Relaxed structures: amorphous Si58B22Al20 oxide

A learned potential made each cell by melting and quenching, and DFT then relaxed it at 0 K.

A cell of the glass, with its volume free (Al8B8O66Si21), relaxed in r2SCAN+rVV10:
103
Lattice="11.4853 0 0 0 11.4853 0 0 0 11.4853" pbc="T T T"
O 10.65 3.405 0.182
Si 11.371 7.11 0.269
O 9.786 7.349 0.36
O 11.188 0.259 0.516
O 8.867 0.991 0.699
O 4.589 5.39 0.732
O 8.15 5.65 0.754
Al 9.64 10.822 0.752
B 8.774 6.805 1.133
Si 7.868 2.203 1.182
O 6.422 1.692 1.676
O 0.461 6.964 1.771
Al 3.71 4.712 2.061
O 9.47 9.868 2.107
O 8.674 2.993 2.329
O 1.994 5.165 2.252
O 8.379 7.416 2.26
O 4.17 3.059 2.355
B 1.261 6.248 2.595
Si 5.507 2.365 2.872
Si 9.017 8.68 3.094
O 4.095 5.627 3.512
O 6.482 3.473 3.611
O 5.516 8.348 3.621
Si 8.098 3.391 3.786
O 5.262 1.144 3.941
O 1.353 6.706 3.951
O 10.227 8.177 3.998
O 7.766 9.243 3.952
B 6.455 9.105 4.243
O 8.858 4.695 4.333
Al 5.108 6.812 4.26
Al 2.657 5.611 4.591
O 8.448 2.145 4.767
O 6.509 6.192 4.972
Al 11.371 7.393 4.995
O 2.134 4.105 5.232
O 10.878 1.394 5.407
O 6.081 9.826 5.373
Si 4.928 1.397 5.501
O 4.003 2.719 5.541
B 2.643 2.877 5.45
O 11.01 5.788 5.518
O 3.662 6.833 5.54
O 1.935 1.697 5.596
Si 9.637 5.05 5.744
Si 9.534 2.092 5.948
O 4.29 0.06 6.2
Si 0.671 1.034 6.326
O 6.212 1.78 6.417
Si 7.047 5.921 6.434
O 0.221 8.388 6.39
Si 4.926 10.089 6.421
O 9.803 3.601 6.496
O 3.776 8.963 6.548
O 8.655 6.062 6.568
O 0.712 10.931 6.598
B 3.596 7.617 6.665
O 6.781 4.366 6.807
O 9.007 1.146 7.149
O 6.287 6.961 7.411
Si 0.136 9.625 7.389
Si 6.309 3.013 7.471
O 0.517 1.713 7.788
O 3.352 7.012 7.87
O 5.728 9.954 7.881
O 4.872 3.283 8.135
O 10.129 9.962 8.073
Al 6.431 8.311 8.41
Si 8.488 1.371 8.645
O 7.334 2.494 8.636
O 1.138 9.354 8.665
B 4.102 6.774 8.966
O 7.935 8.741 9.044
O 7.778 11.338 9.049
Si 1.07 2.412 9.1
O 2.664 2.422 9.122
Si 8.948 9.958 9.195
O 0.289 3.799 9.309
Al 5.921 11.084 9.288
O 4.929 0.971 9.368
Si 4.26 2.43 9.363
O 5 7.835 9.455
O 9.648 1.597 9.678
O 4.044 5.646 9.654
O 9.276 4.828 9.972
B 4.444 8.946 10.184
Si 1.586 9.3 10.199
O 6.525 5.151 10.276
O 0.662 1.509 10.438
O 3.116 8.802 10.396
Si 10.815 4.459 10.458
O 5.3 9.934 10.454
O 4.603 3.289 10.692
O 9.493 10.148 10.666
Si 4.98 4.874 10.767
O 1.601 10.814 10.797
Si 7.956 4.716 10.933
O 0.147 5.79 10.874
B 0.731 0.286 11.085
O 0.612 8.374 11.067
Al 10.332 1.767 11.257
O 7.729 3.175 11.393

A cell of the glass, with its volume free (Al8B8O66Si21), relaxed in r2SCAN+rVV10:
103
Lattice="11.3291 0 0 0 11.3291 0 0 0 11.3291" pbc="T T T"
Si 1.065 7.285 0.046
O 5.018 9.156 0.073
O 8.09 2.905 0.546
O 6.504 5.987 0.518
O 9.268 6.932 0.596
B 8.424 8.016 0.777
O 0.419 8.471 0.928
O 10.582 3.471 1.042
O 1.676 6.219 1.12
O 4.753 4.314 1.343
O 7.196 0.625 1.57
Si 4.808 9.078 1.644
Si 7.787 2.125 1.921
O 7.677 8.075 1.876
O 2.56 3.213 2.103
Al 6.469 6.807 2.075
O 3.317 9.522 2.134
O 4.963 7.62 2.22
B 1.851 6.313 2.445
O 5.76 10.184 2.387
O 0.511 1.643 2.545
Si 10.64 2.719 2.481
Si 3.684 4.318 2.519
B 6.504 11.265 2.51
O 9.23 1.955 2.71
Al 0.205 8.716 2.66
O 2.959 0.686 2.781
O 6.741 2.865 2.876
Si 2.017 1.984 2.979
O 2.862 5.637 3.031
O 1.059 10.124 3.167
Si 2.583 10.491 3.153
O 0.97 7.072 3.261
O 6.405 5.898 3.57
O 11.036 3.743 3.728
O 6.55 0.492 3.829
O 8.709 4.661 3.755
O 10.179 8.894 3.768
O 4.301 3.844 3.972
Al 6.294 2.319 4.451
Si 7.357 5.136 4.541
O 2.17 2.369 4.572
Si 9.948 4.348 4.752
O 3.066 10.407 4.825
O 8.16 10.126 5.03
Al 0.798 6.803 5.051
O 4.682 1.802 5.204
Si 3.538 3.008 5.152
O 10.419 5.969 5.232
O 3.794 8.002 5.245
Si 9.594 9.367 5.179
Si 7.042 11.22 5.313
O 6.791 3.824 5.388
O 1.201 8.412 5.567
O 8.054 6.087 5.718
B 9.245 6.711 5.685
Al 4.221 0.189 5.83
O 7.431 1.438 5.818
Si 2.663 9.013 5.791
O 1.702 5.642 5.901
O 9.482 3.526 6.04
B 4.717 7.284 5.97
O 5.722 10.701 6.019
O 9.434 7.982 6.054
O 10.354 10.354 6.24
O 4.354 6.01 6.381
O 5.869 7.754 6.465
O 3.31 3.716 6.568
Al 7.905 2.998 6.653
Si 2.962 5.298 6.821
O 3.34 0.614 7.233
O 2.912 9.444 7.311
Si 10.208 10.556 7.836
Al 6.052 7.072 8.053
O 9.933 0.795 8.225
O 7.285 3.285 8.221
Si 3.341 10.725 8.285
O 2.708 5.717 8.372
O 6.542 5.525 8.487
O 8.996 9.706 8.493
O 0.273 10.146 8.561
O 4.768 10.433 8.909
B 6.632 4.244 8.956
O 4.523 7.572 8.964
O 6.816 8.403 9.057
O 9.109 7.166 9.283
B 10.451 1.296 9.412
B 0.943 11.045 9.361
Si 8.385 8.604 9.489
O 2.28 10.944 9.494
Si 3.348 6.596 9.587
Al 5.262 9.05 9.749
O 0.262 0.753 9.958
O 9.842 2.321 10.019
O 6.032 3.945 10.188
O 2.29 7.584 10.33
O 9.319 4.774 10.404
O 0.022 6.469 10.444
Si 9.754 6.311 10.514
O 4.07 5.636 10.633
O 8.389 8.978 11.068
Si 9.468 3.37 11.167
Si 5.401 4.968 11.3

A cell of the glass, with its volume free (Al8B8O66Si21), relaxed in r2SCAN+rVV10:
103
Lattice="11.2638 0 0 0 11.2638 0 0 0 11.2638" pbc="T T T"
Si 9.287 6.469 0.357
Al 1.205 10.534 0.358
O 10.955 6.368 0.689
O 2.115 7.337 0.695
O 8.488 5.16 0.831
Al 0.703 4.595 0.876
O 8.544 7.792 0.853
O 0.306 0.616 0.971
O 7.102 0.672 0.982
Si 10.514 1.787 0.965
O 10.956 3.272 1.313
O 2.167 10.031 1.776
O 4.244 6.612 1.931
O 7.468 3.067 1.955
O 1.917 5.105 2.013
Si 2.617 6.548 2.013
Si 7.707 1.518 2.184
Si 7.842 4.611 2.202
O 9.429 1.392 2.323
O 6.432 5.271 2.628
B 2.473 10.224 2.97
Si 5.351 6.379 3.077
O 9.011 4.806 3.286
O 2.173 7.354 3.396
O 6.951 0.966 3.484
O 6.173 7.67 3.564
Si 10.082 1.257 3.98
O 2.831 10.418 4.142
O 0.383 1.587 4.184
O 4.423 5.912 4.339
O 9.68 11.027 4.293
O 8.637 7.056 4.501
O 9.232 2.4 4.704
Si 9.32 5.592 4.662
B 2.058 7.177 4.733
Si 7.244 7.859 4.797
Si 6.359 1.022 4.982
B 3.487 5.189 4.982
O 7.479 9.408 4.997
O 10.85 5.66 5.093
O 5.015 0.321 5.242
O 2.261 5.821 5.291
O 6.316 2.688 5.397
O 3.759 3.932 5.421
O 1.816 8.175 5.588
Al 8.645 10.503 5.577
Si 0.967 1.838 5.746
Al 3.41 11.155 5.659
O 2.469 1.311 5.838
O 8.468 4.718 5.807
O 7.628 0.732 5.984
Al 8.158 2.531 6.019
O 6.623 7.189 6.122
O 0.826 3.371 6.166
Si 5.148 3.603 6.215
Al 0.739 5.073 6.348
O 5.931 4.955 6.451
O 0.021 0.891 6.702
B 5.811 6.311 6.765
O 3.308 9.872 6.804
O 9.572 10.13 6.942
Si 2.081 8.907 7.049
O 0.41 6.945 7.251
Si 8.642 4.64 7.448
O 4.788 2.758 7.509
B 10.384 6.604 7.523
O 8.409 3.075 7.649
O 10.202 5.209 7.638
O 4.908 6.726 7.632
O 0.816 9.753 7.632
Si 10.848 10.843 7.56
O 9.388 7.48 7.665
O 1.679 5.299 8.068
B 3.73 2.282 8.243
O 2.488 7.688 8.171
O 7.683 5.642 8.294
O 3.667 0.933 8.41
B 1.34 6.733 8.382
O 2.836 3.076 8.86
Si 8.37 7.016 8.863
O 10.344 0.157 9.013
Al 4.055 6.979 9.072
Si 2.349 4.514 9.405
O 7.555 8.233 9.428
O 4.49 9.936 9.383
O 7.542 0.584 9.649
O 0.792 6.936 9.655
Si 3.773 0.082 9.769
O 3.513 5.527 9.817
O 9.353 6.444 10.019
Si 9.146 0.337 10.08
B 5.221 9.131 10.196
O 4.965 7.843 10.297
O 2.405 11.099 10.513
O 1.277 4.292 10.558
O 4.973 0.818 10.664
Si 6.468 0.251 10.829
O 9.507 1.668 10.972
Al 7.947 8.956 10.977
O 6.276 9.808 10.977
O 9.018 10.288 10.991
Si 0.74 7.53 11.139
O 0.339 9.063 11.202
